Relaxed surfaces of Cu2GeTe3 (Imm2)

Miller indices refer to the conventional cell with roughly a = 4.3 Å, b = 12.6 Å, c = 5.9 Å. A slab's termination, or an adsorbate's site, needn't be the most stable one. Unless it was free, the lattice is the bulk crystal's, which may come from another functional.

A (101) slab (6 Cu, 3 Ge and 9 Te atoms), relaxed in r2SCAN with the first 9 atoms held:
18
Lattice="7.3067 0 0 -3.6419 6.3344 0 0 0 22.1388" pbc="T T F"
Ge 0.021 0.036 5.491
Cu 3.719 2.183 6.507
Cu 0.039 4.312 6.507
Te 4.975 0.068 6.788
Te 1.241 2.145 6.753
Te -2.421 4.346 6.788
Cu 4.897 0.069 9.356
Ge 1.201 2.076 9.439
Cu -2.381 4.279 9.356
Te 2.5 4.321 10.173
Te 6.021 2.169 10.3
Te -1.121 6.301 10.3
Cu 2.454 0.042 12.864
Cu -1.187 2.148 12.864
Ge 2.449 4.233 12.887
Te 0.023 0.04 13.72
Te 3.708 2.106 13.738
Te -0.022 4.264 13.738

A (101) slab with H added as an adsorbate (6 Cu, 3 Ge, 1 H and 9 Te atoms), relaxed in r2SCAN with the first 9 atoms held:
19
Lattice="7.3067 0 0 -3.6419 6.3344 0 0 0 22.1388" pbc="T T F"
Te 0.02 0.035 5.922
Te 3.707 2.09 5.906
Te -0.036 4.256 5.906
Ge 2.443 4.222 6.733
Cu 2.446 0.034 6.789
Cu -1.19 2.138 6.789
Te 6.034 2.159 9.356
Te 2.503 4.326 9.434
Te -1.135 6.307 9.356
Ge 1.207 2.086 10.149
Cu 4.89 0.067 10.279
Cu -2.38 4.272 10.279
Te 4.904 0.095 12.874
Te -2.361 4.299 12.874
Te 1.299 2.245 12.96
Cu 3.735 2.208 13.328
Cu 0.052 4.339 13.328
Ge 0.039 0.068 13.718
H 0.075 0.13 15.255

A (101) slab with H added as an adsorbate (6 Cu, 3 Ge, 1 H and 9 Te atoms), relaxed in r2SCAN with the first 9 atoms held:
19
Lattice="7.3067 0 0 -3.6419 6.3344 0 0 0 22.1388" pbc="T T F"
Ge 0.021 0.036 5.491
Cu 3.719 2.183 6.507
Cu 0.039 4.312 6.507
Te 4.975 0.068 6.788
Te 1.241 2.145 6.753
Te -2.421 4.346 6.788
Cu 4.897 0.069 9.356
Ge 1.201 2.076 9.439
Cu -2.381 4.279 9.356
Te 2.503 4.326 10.175
Te 6.033 2.177 10.304
Te -1.12 6.315 10.304
Cu 2.585 0.039 12.867
Cu -1.255 2.26 12.866
Ge 2.365 4.087 12.861
Te 0.033 0.057 13.47
Te 3.705 2.119 13.857
Te -0.01 4.268 13.856
H 3.523 6.09 15.105

A (101) slab with CH3 added as an adsorbate (1 C, 6 Cu, 3 Ge, 3 H and 9 Te atoms), relaxed in r2SCAN with the first 9 atoms held:
22
Lattice="7.3067 0 0 -3.6419 6.3344 0 0 0 22.1388" pbc="T T F"
Te 0.02 0.035 5.922
Te 3.707 2.09 5.906
Te -0.036 4.256 5.906
Ge 2.443 4.222 6.733
Cu 2.446 0.034 6.789
Cu -1.19 2.138 6.789
Te 6.034 2.159 9.356
Te 2.503 4.326 9.434
Te -1.135 6.307 9.356
Ge 1.207 2.087 10.147
Cu 4.888 0.067 10.278
Cu -2.378 4.271 10.277
Te 4.91 0.091 12.877
Te -2.365 4.299 12.877
Te 1.295 2.235 12.962
Cu 3.735 2.203 13.318
Cu 0.052 4.334 13.319
Ge 0.038 0.06 13.753
C 0.077 0.122 15.713
H 1.112 0.121 16.051
H -0.427 1.025 16.055
H 3.226 5.577 16.096

A (101) slab with CH3 added as an adsorbate (1 C, 6 Cu, 3 Ge, 3 H and 9 Te atoms), relaxed in r2SCAN with the first 9 atoms held:
22
Lattice="7.3067 0 0 -3.6419 6.3344 0 0 0 22.1388" pbc="T T F"
Ge 0.021 0.036 5.491
Cu 3.719 2.183 6.507
Cu 0.039 4.312 6.507
Te 4.975 0.068 6.788
Te 1.241 2.145 6.753
Te -2.421 4.346 6.788
Cu 4.897 0.069 9.356
Ge 1.201 2.076 9.439
Cu -2.381 4.279 9.356
Te 2.502 4.338 10.191
Te 6.04 2.171 10.289
Te -1.126 6.309 10.307
Cu -1.102 2.185 12.847
Ge 2.345 4.359 12.884
Cu -1.305 6.322 12.872
Te 3.686 2.104 13.496
Te -0.031 0.056 13.844
Te -0.055 4.288 13.854
C 3.606 2.39 15.631
H 2.562 2.413 15.932
H 4.11 3.321 15.869
H 4.122 1.54 16.07

A (101) slab (6 Cu, 3 Ge and 9 Te atoms), relaxed in r2SCAN with the first 9 atoms held:
18
Lattice="7.3067 0 0 -3.6419 6.3344 0 0 0 22.1388" pbc="T T F"
Te 0.02 0.035 5.922
Te 3.707 2.09 5.906
Te -0.036 4.256 5.906
Ge 2.443 4.222 6.733
Cu 2.446 0.034 6.789
Cu -1.19 2.138 6.789
Te 6.034 2.159 9.356
Te 2.503 4.326 9.434
Te -1.135 6.307 9.356
Ge 1.205 2.083 10.189
Cu 4.896 0.065 10.295
Cu -2.384 4.277 10.295
Te 4.972 0.068 12.863
Te 1.239 2.143 12.878
Te -2.42 4.344 12.863
Cu 3.716 2.184 13.139
Cu 0.041 4.31 13.138
Ge 0.023 0.04 14.149
